Relaxed structures: C2/c Ba2ZnO3(001) on P63/mmc CuScO2(11-22)

2 cells of Ba2ZnO3(001) on 1 of CuScO2(11-22), with [100] along [1-100]; the film is strained by +4.4% and −4.1% in the plane and +0.0% along its normal. The learned potential PET-MAD placed the film on the substrate, for up to three pairs of terminations. DFT then relaxed up to 6 Å on each side of the interface, with the rest of the substrate held and the rest of the film rigid, and the same atoms of each slab alone.

The interface (24 Ba, 24 Cu, 84 O, 24 Sc and 12 Zn atoms), relaxed in r2SCAN+rVV10:
168
Lattice="5.5636 0 0 0 11.8228 0 0 0 50.4" pbc="T T F"
O 4.513 3.872 7.188
O 3.88 9.638 7.206
Sc 2.819 4.639 7.54
Sc 0 10.66 7.588
O 1.131 5.778 7.715
Cu 4.267 7.887 7.712
O 1.731 11.648 7.712
Cu 1.057 7.474 8.246
Cu 1.812 1.518 8.335
O 1.848 3.305 8.694
O 0.945 9.256 8.684
Sc 5.545 4.376 8.753
Sc 2.788 10.311 8.832
O 3.688 5.344 9.265
O 4.651 11.262 9.251
Cu 4.658 1.198 9.771
Cu 3.642 7.057 9.857
O 4.635 2.954 10.214
O 3.716 8.846 10.237
Sc 2.768 3.892 10.522
Sc 0.011 9.823 10.55
O 0.945 4.902 10.772
O 1.857 10.805 10.753
Cu 1.85 0.743 11.239
Cu 0.963 6.645 11.273
O 1.852 2.489 11.775
O 0.93 8.411 11.765
Sc 0 3.508 11.991
Sc 2.779 9.418 12.023
O 3.709 4.473 12.306
O 4.636 10.384 12.306
Cu 4.636 0.317 12.802
Cu 3.709 6.228 12.802
O 4.636 2.073 13.297
O 3.709 7.984 13.297
Sc 2.782 3.054 13.575
Sc 0 8.966 13.575
O 0.927 4.036 13.852
O 1.855 9.947 13.852
Cu 0.927 5.792 14.347
Cu 1.855 11.703 14.347
O 1.855 1.637 14.843
O 0.927 7.548 14.843
Sc 0 2.618 15.12
Sc 2.782 8.53 15.12
O 3.709 3.6 15.397
O 4.636 9.511 15.397
Cu 3.709 5.356 15.893
Cu 4.636 11.267 15.893
O 4.636 1.2 16.389
O 3.709 7.112 16.389
Sc 2.782 2.182 16.666
Sc 0 8.093 16.666
O 0.927 3.163 16.943
O 1.855 9.075 16.943
Cu 0.927 4.919 17.439
Cu 1.855 10.831 17.439
O 1.855 0.764 17.934
O 0.927 6.675 17.934
Sc 0 1.745 18.211
Sc 2.782 7.657 18.211
O 3.709 2.727 18.489
O 4.636 8.638 18.489
Cu 3.709 4.483 18.984
Cu 4.636 10.394 18.984
O 4.656 0.319 19.482
O 3.703 6.239 19.467
Sc 5.559 7.224 19.741
Sc 2.793 1.279 19.758
O 0.938 2.289 20.02
O 1.853 8.221 20.027
Cu 0.95 4.053 20.454
Cu 1.849 9.965 20.556
O 0.933 5.805 20.942
O 1.855 11.724 21.028
Sc 0.015 0.873 21.318
Sc 2.77 6.78 21.3
O 3.731 1.86 21.536
O 4.623 7.772 21.538
Cu 3.687 3.622 21.943
Cu 4.658 9.531 22.003
O 3.689 5.336 22.532
O 4.636 11.271 22.545
Cu 1.291 3.281 22.842
Sc 5.556 6.269 22.816
Sc 2.797 0.47 22.935
O 1.833 7.349 23.102
O 0.936 1.467 23.182
Cu 1.691 9.186 23.165
O 1.026 4.869 23.811
O 1.811 10.844 24.006
Cu 5.009 8.641 24.323
Sc 2.756 5.809 24.431
Sc 5.498 11.795 24.402
O 3.825 1.132 24.534
O 4.585 6.839 24.55
Ba 5.467 3.326 25.456
O 3.125 4.096 25.54
O 5.03 10.101 25.465
Ba 2.537 9.419 26.058
O 2.257 6.744 26.436
O 0.19 0.829 26.543
Ba 2.765 1.484 26.705
Ba 5.341 7.085 26.981
Zn 2.6 4.914 27.198
Zn 5.411 10.833 27.234
O 1.337 3.695 28.072
O 4.271 9.565 28.196
O 1.49 10.638 28.233
O 4.095 5.143 28.421
Zn 0.271 4.882 29.263
Zn 3.116 10.814 29.255
Ba 0.408 1.38 29.35
O 3.378 0.943 29.516
Ba 3.057 7.327 29.487
O 0.571 6.833 29.658
Ba 3.067 3.65 30.378
Ba 0.295 9.545 30.395
O 0.248 3.769 30.915
O 3.03 9.681 30.915
O 0.443 0.082 31.715
O 3.225 5.994 31.715
Ba 3.13 0.212 32.249
Ba 0.349 6.123 32.249
O 2.878 2.926 32.986
O 0.096 8.837 32.986
Ba 0.33 2.488 33.217
Ba 3.111 8.4 33.217
Zn 3.106 4.873 33.355
Zn 0.324 10.785 33.355
O 4.702 0.116 34.449
O 4.701 4.833 34.447
O 1.92 6.028 34.449
O 1.919 10.744 34.447
Zn 0.733 4.875 35.54
Zn 3.515 10.786 35.54
Ba 3.506 2.489 35.682
Ba 0.724 8.4 35.682
O 0.96 2.926 35.912
O 3.741 8.838 35.912
Ba 0.709 0.214 36.648
Ba 3.49 6.125 36.648
O 3.393 0.084 37.179
O 0.611 5.996 37.179
O 3.592 3.768 37.986
O 0.81 9.68 37.986
Ba 0.722 3.663 38.535
Ba 3.503 9.574 38.535
O 0.508 0.955 39.254
O 3.289 6.867 39.254
Ba 3.486 1.359 39.45
Ba 0.704 7.27 39.45
Zn 3.479 4.894 39.641
Zn 0.697 10.805 39.641
O 2.303 3.73 40.717
O 5.085 9.642 40.717
O 5.029 4.92 40.794
O 2.247 10.831 40.794
Ba 1.108 1.388 41.89
Zn 1.087 4.921 41.897
Ba 3.89 7.3 41.89
Zn 3.869 10.832 41.897
O 4.133 0.988 42.079
O 1.351 6.899 42.079
Ba 3.882 3.443 42.884
Ba 1.1 9.355 42.884
O 0.848 3.536 43.217
O 3.63 9.447 43.217

The strained slab of C2/c Ba2ZnO3(001) alone (24 Ba, 36 O and 12 Zn atoms), relaxed in r2SCAN+rVV10:
72
Lattice="5.5636 0 0 0 11.8228 0 0 0 30.72" pbc="T T F"
O 2.983 3.544 6.604
O 0.201 9.455 6.604
Ba 5.524 3.467 6.929
Ba 2.743 9.379 6.929
O 5.277 1.018 7.733
O 2.496 6.929 7.733
Ba 2.738 1.397 7.932
Zn 2.745 4.945 7.91
Ba 5.52 7.308 7.931
Zn 5.527 10.856 7.91
O 4.357 4.949 9.033
O 1.577 10.86 9.032
O 1.518 3.752 9.087
O 4.3 9.663 9.088
Zn 0.352 4.919 10.174
Zn 3.135 10.83 10.174
Ba 0.346 1.377 10.354
Ba 3.129 7.288 10.354
O 3.326 0.987 10.553
O 0.545 6.899 10.553
Ba 3.108 3.681 11.277
Ba 0.327 9.593 11.277
O 0.245 3.787 11.824
O 3.027 9.698 11.824
O 0.441 0.1 12.624
O 3.222 6.011 12.624
Ba 3.128 0.23 13.158
Ba 0.346 6.141 13.158
O 2.876 2.944 13.895
O 0.094 8.855 13.895
Ba 0.327 2.506 14.126
Ba 3.109 8.417 14.126
Zn 3.103 4.891 14.264
Zn 0.322 10.802 14.264
O 4.7 0.134 15.358
O 4.699 4.85 15.356
O 1.918 6.045 15.358
O 1.917 10.762 15.356
Zn 0.731 4.892 16.449
Zn 3.513 10.804 16.449
Ba 3.503 2.506 16.591
Ba 0.722 8.418 16.591
O 0.957 2.944 16.821
O 3.739 8.855 16.821
Ba 0.706 0.231 17.558
Ba 3.488 6.143 17.558
O 3.39 0.102 18.088
O 0.609 6.013 18.088
O 3.59 3.786 18.895
O 0.808 9.697 18.895
Ba 0.719 3.68 19.444
Ba 3.501 9.592 19.444
O 0.505 0.973 20.163
O 3.287 6.884 20.163
Ba 3.484 1.377 20.36
Ba 0.702 7.288 20.36
Zn 3.477 4.911 20.55
Zn 0.695 10.823 20.55
O 2.301 3.748 21.626
O 5.083 9.659 21.626
O 5.026 4.938 21.703
O 2.245 10.849 21.703
Ba 1.106 1.406 22.799
Zn 1.085 4.938 22.806
Ba 3.888 7.318 22.799
Zn 3.866 10.85 22.806
O 4.131 1.005 22.988
O 1.349 6.917 22.988
Ba 3.879 3.461 23.793
Ba 1.097 9.372 23.793
O 0.845 3.554 24.126
O 3.627 9.465 24.126

The interface (24 Ba, 24 Cu, 84 O, 24 Sc and 12 Zn atoms), relaxed in r2SCAN+rVV10:
168
Lattice="5.5636 0 0 0 11.8228 0 0 0 51.2" pbc="T T F"
O 3.501 6.307 6.813
Cu 3.729 7.98 7.38
O 3.842 9.775 7.726
Sc 2.604 5.26 8.033
Sc 5.543 10.725 8.123
O 0.756 5.833 8.35
O 1.69 11.762 8.327
Cu 0.7 7.591 8.717
Cu 1.738 1.654 8.891
O 1.816 3.46 9.175
O 0.9 9.337 9.206
Sc 2.766 10.338 9.368
Sc 0.064 4.545 9.66
O 3.706 5.349 9.789
O 4.62 11.309 9.803
Cu 3.751 7.144 10.228
Cu 4.682 1.225 10.32
O 3.706 8.894 10.749
O 4.667 2.988 10.752
Sc 2.805 3.872 11.017
Sc 5.557 9.844 11.072
O 1.845 10.821 11.31
O 0.98 4.925 11.392
Cu 1.839 0.753 11.79
Cu 0.955 6.679 11.874
O 1.855 2.506 12.305
O 0.923 8.438 12.305
Sc 2.782 9.416 12.547
Sc 0 3.479 12.615
O 3.709 4.473 12.851
O 4.636 10.384 12.851
Cu 4.636 0.317 13.347
Cu 3.709 6.228 13.347
O 4.636 2.073 13.843
O 3.709 7.984 13.843
Sc 2.782 3.054 14.12
Sc 0 8.966 14.12
O 0.927 4.036 14.397
O 1.855 9.947 14.397
Cu 0.927 5.792 14.893
Cu 1.855 11.703 14.893
O 1.855 1.637 15.388
O 0.927 7.548 15.388
Sc 0 2.618 15.666
Sc 2.782 8.53 15.666
O 3.709 3.6 15.943
O 4.636 9.511 15.943
Cu 3.709 5.356 16.438
Cu 4.636 11.267 16.438
O 4.636 1.2 16.934
O 3.709 7.112 16.934
Sc 2.782 2.182 17.211
Sc 0 8.093 17.211
O 0.927 3.163 17.488
O 1.855 9.075 17.488
Cu 0.927 4.919 17.984
Cu 1.855 10.831 17.984
O 1.855 0.764 18.48
O 0.927 6.675 18.48
Sc 0 1.745 18.757
Sc 2.782 7.657 18.757
O 3.709 2.727 19.034
O 4.636 8.638 19.034
Cu 3.709 4.483 19.53
Cu 4.636 10.394 19.53
O 4.633 0.329 20.025
O 3.707 6.232 20.023
Sc 2.783 1.337 20.262
Sc 5.555 7.209 20.322
O 0.927 2.295 20.568
O 1.856 8.168 20.577
Cu 1.839 9.919 20.998
Cu 0.942 4.043 21.085
O 1.816 11.672 21.439
O 0.925 5.798 21.553
Sc 2.778 6.76 21.85
Sc 5.556 0.91 21.861
O 3.683 1.801 22.126
O 4.621 7.766 22.125
Cu 3.65 3.568 22.561
Cu 4.64 9.513 22.701
O 3.693 5.299 23.1
Sc 2.755 0.203 23.162
O 4.684 11.313 23.164
Sc 5.553 6.28 23.449
O 1.069 1.36 23.586
O 1.846 7.295 23.692
Cu 1.049 3.143 23.956
Cu 1.975 9.063 24.072
O 0.964 4.85 24.529
O 2.04 10.801 24.587
Sc 2.763 5.854 24.887
Sc 0.291 11.682 25.007
O 4.564 6.867 25.139
Cu 4.66 8.681 25.25
O 4.912 10.284 26.08
O 0.949 0.819 26.566
O 2.783 5.188 26.757
Ba 5.465 5.014 27.122
Ba 2.62 10.767 27.261
Ba 2.53 2.77 28.062
O 2.291 8.363 28.133
Zn 5.468 0.797 28.227
O 5.019 2.723 28.177
Zn 2.633 6.447 28.293
Ba 5.378 8.728 28.275
O 4.295 11.325 29.196
O 4.298 6.528 29.298
O 1.461 5.244 29.359
O 1.419 0.567 29.466
Zn 3.072 0.541 30.444
Zn 0.278 6.395 30.462
Ba 0.253 2.917 30.649
Ba 3.01 8.778 30.704
O 3.22 2.487 30.872
O 0.454 8.377 30.878
Ba 3.036 5.126 31.547
Ba 0.243 11.119 31.546
O 0.174 5.269 32.1
O 2.956 11.181 32.1
O 0.369 1.582 32.899
O 3.151 7.494 32.899
Ba 3.057 1.712 33.434
Ba 0.275 7.623 33.434
O 2.805 4.426 34.17
O 0.023 10.337 34.17
Ba 0.256 3.988 34.401
Ba 3.038 9.9 34.401
Zn 0.25 0.462 34.539
Zn 3.032 6.373 34.539
O 1.846 0.421 35.632
O 4.629 1.616 35.633
O 4.628 6.333 35.632
O 1.847 7.528 35.633
Zn 3.442 0.463 36.724
Zn 0.66 6.375 36.724
Ba 3.432 3.989 36.867
Ba 0.651 9.9 36.867
O 0.886 4.426 37.097
O 3.668 10.338 37.097
Ba 0.635 1.714 37.833
Ba 3.417 7.625 37.833
O 3.319 1.584 38.363
O 0.537 7.496 38.363
O 3.519 5.268 39.17
O 0.737 11.18 39.17
Ba 0.648 5.163 39.719
Ba 3.43 11.074 39.719
O 0.434 2.455 40.439
O 3.216 8.367 40.439
Ba 3.413 2.859 40.635
Ba 0.631 8.77 40.635
Zn 0.624 0.482 40.825
Zn 3.405 6.394 40.825
O 2.23 5.23 41.901
O 5.012 11.142 41.901
O 2.174 0.508 41.978
O 4.955 6.42 41.978
Zn 3.795 0.509 43.082
Ba 1.035 2.888 43.074
Zn 1.014 6.421 43.082
Ba 3.817 8.8 43.074
O 4.06 2.488 43.263
O 1.278 8.399 43.263
Ba 3.808 4.943 44.069
Ba 1.026 10.855 44.069
O 0.774 5.036 44.401
O 3.556 10.947 44.401

The interface (24 Ba, 24 Cu, 84 O, 24 Sc and 12 Zn atoms), relaxed in r2SCAN+rVV10:
168
Lattice="5.5636 0 0 0 11.8228 0 0 0 51.2" pbc="T T F"
O 4.543 3.931 6.897
Sc 2.82 4.625 7.266
O 1.181 5.812 7.49
Cu 1.123 7.498 8.11
O 1.849 3.303 8.421
Sc 5.557 4.463 8.458
O 1.054 9.278 8.472
Sc 2.765 10.222 8.837
Cu 1.174 1.664 8.995
O 3.693 5.338 8.988
O 4.47 11.265 9.003
Cu 4.479 1.16 9.536
Cu 3.62 7.079 9.495
O 4.62 2.931 9.948
O 3.703 8.849 9.944
Sc 5.55 9.865 10.115
Sc 2.771 3.968 10.244
O 0.931 4.913 10.518
O 1.854 10.834 10.52
Cu 0.945 6.681 10.966
Cu 1.916 0.735 11.08
O 1.852 2.501 11.501
O 0.919 8.442 11.479
Sc 5.552 3.533 11.724
Sc 2.78 9.374 11.802
O 4.625 10.382 12.033
O 3.703 4.476 12.055
Cu 4.606 0.314 12.534
Cu 3.703 6.229 12.53
O 4.636 2.073 13.017
O 3.709 7.984 13.017
Sc 2.782 3.054 13.294
Sc 0 8.966 13.294
O 0.927 4.036 13.572
O 1.855 9.947 13.572
Cu 0.927 5.792 14.067
Cu 1.855 11.703 14.067
O 1.855 1.637 14.563
O 0.927 7.548 14.563
Sc 0 2.618 14.84
Sc 2.782 8.53 14.84
O 3.709 3.6 15.117
O 4.636 9.511 15.117
Cu 3.709 5.356 15.613
Cu 4.636 11.267 15.613
O 4.636 1.2 16.109
O 3.709 7.112 16.109
Sc 2.782 2.182 16.386
Sc 0 8.093 16.386
O 0.927 3.163 16.663
O 1.855 9.075 16.663
Cu 0.927 4.919 17.159
Cu 1.855 10.831 17.159
O 1.855 0.764 17.654
O 0.927 6.675 17.654
Sc 0 1.745 17.931
Sc 2.782 7.657 17.931
O 3.709 2.727 18.209
O 4.636 8.638 18.209
Cu 3.709 4.483 18.704
Cu 4.636 10.394 18.704
O 4.636 0.328 19.2
O 3.709 6.239 19.2
Sc 2.782 1.309 19.477
Sc 0 7.221 19.477
O 0.927 2.291 19.754
O 1.855 8.202 19.754
Cu 0.92 4.049 20.259
Cu 1.86 9.953 20.261
O 0.93 5.806 20.731
O 1.844 11.708 20.761
Sc 5.555 0.889 20.959
Sc 2.788 6.758 21.024
O 3.693 1.83 21.307
O 4.641 7.771 21.276
Cu 4.591 9.512 21.736
Cu 3.743 3.601 21.767
O 3.76 5.365 22.223
O 4.595 11.257 22.232
Sc 0.019 6.391 22.6
Sc 2.745 0.383 22.672
O 0.909 1.401 22.823
O 1.891 7.372 22.804
Cu 0.907 3.191 23.186
Cu 1.895 9.124 23.281
O 0.989 4.913 23.728
Sc 5.504 0.014 23.882
O 1.659 10.82 23.879
Sc 2.839 5.871 24.137
Cu 4.029 2.835 24.225
O 3.838 1 24.332
O 4.678 6.961 24.369
Cu 3.764 8.464 24.999
O 3.869 4.444 25.13
Sc 0.162 5.22 25.666
O 1.845 6.476 25.772
Ba 0.725 8.669 26.5
O 0.555 3.43 26.616
O 3.516 9.231 26.642
Ba 3.013 2.914 27.046
O 5.392 6.136 27.606
O 2.664 0.491 27.951
Ba 3.08 6.8 28.023
Zn 3.063 10.401 28.12
Ba 0.202 0.775 28.157
Zn 0.227 4.318 28.32
O 1.753 9.137 29.085
O 4.582 3.128 29.279
O 1.814 4.56 29.361
O 4.512 10.515 29.419
Zn 0.643 10.265 30.296
Zn 3.45 4.398 30.364
Ba 3.395 0.871 30.547
Ba 0.669 6.785 30.494
O 0.852 0.448 30.706
O 3.717 6.356 30.726
Ba 3.407 9.081 31.438
Ba 0.634 3.142 31.494
O 3.356 3.265 31.992
O 0.574 9.177 31.992
O 0.769 5.49 32.792
O 3.551 11.401 32.792
Ba 3.457 5.619 33.326
Ba 0.675 11.531 33.326
O 0.423 2.422 34.063
O 3.205 8.334 34.063
Ba 3.438 1.984 34.294
Ba 0.656 7.896 34.294
Zn 0.65 4.37 34.432
Zn 3.432 10.281 34.432
O 2.246 4.329 35.524
O 5.029 5.524 35.526
O 5.028 10.24 35.524
O 2.247 11.435 35.526
Zn 3.842 4.371 36.617
Zn 1.06 10.282 36.617
Ba 1.051 1.985 36.759
Ba 3.832 7.896 36.759
O 4.068 2.423 36.989
O 1.286 8.334 36.989
Ba 1.035 5.621 37.726
Ba 3.817 11.533 37.726
O 3.719 5.492 38.256
O 0.937 11.403 38.256
O 1.137 3.265 39.063
O 3.919 9.176 39.063
Ba 3.83 3.159 39.612
Ba 1.048 9.07 39.612
O 3.616 0.452 40.332
O 0.834 6.363 40.332
Ba 1.031 0.855 40.528
Ba 3.813 6.766 40.528
Zn 1.024 4.39 40.718
Zn 3.805 10.301 40.718
O 5.412 3.227 41.794
O 2.63 9.138 41.794
O 2.574 4.416 41.871
O 5.355 10.327 41.871
Ba 4.217 0.884 42.967
Zn 4.195 4.417 42.974
Ba 1.435 6.796 42.967
Zn 1.414 10.328 42.974
O 1.678 0.484 43.156
O 4.46 6.395 43.156
Ba 1.426 2.939 43.961
Ba 4.208 8.851 43.961
O 3.956 3.032 44.294
O 1.174 8.944 44.294
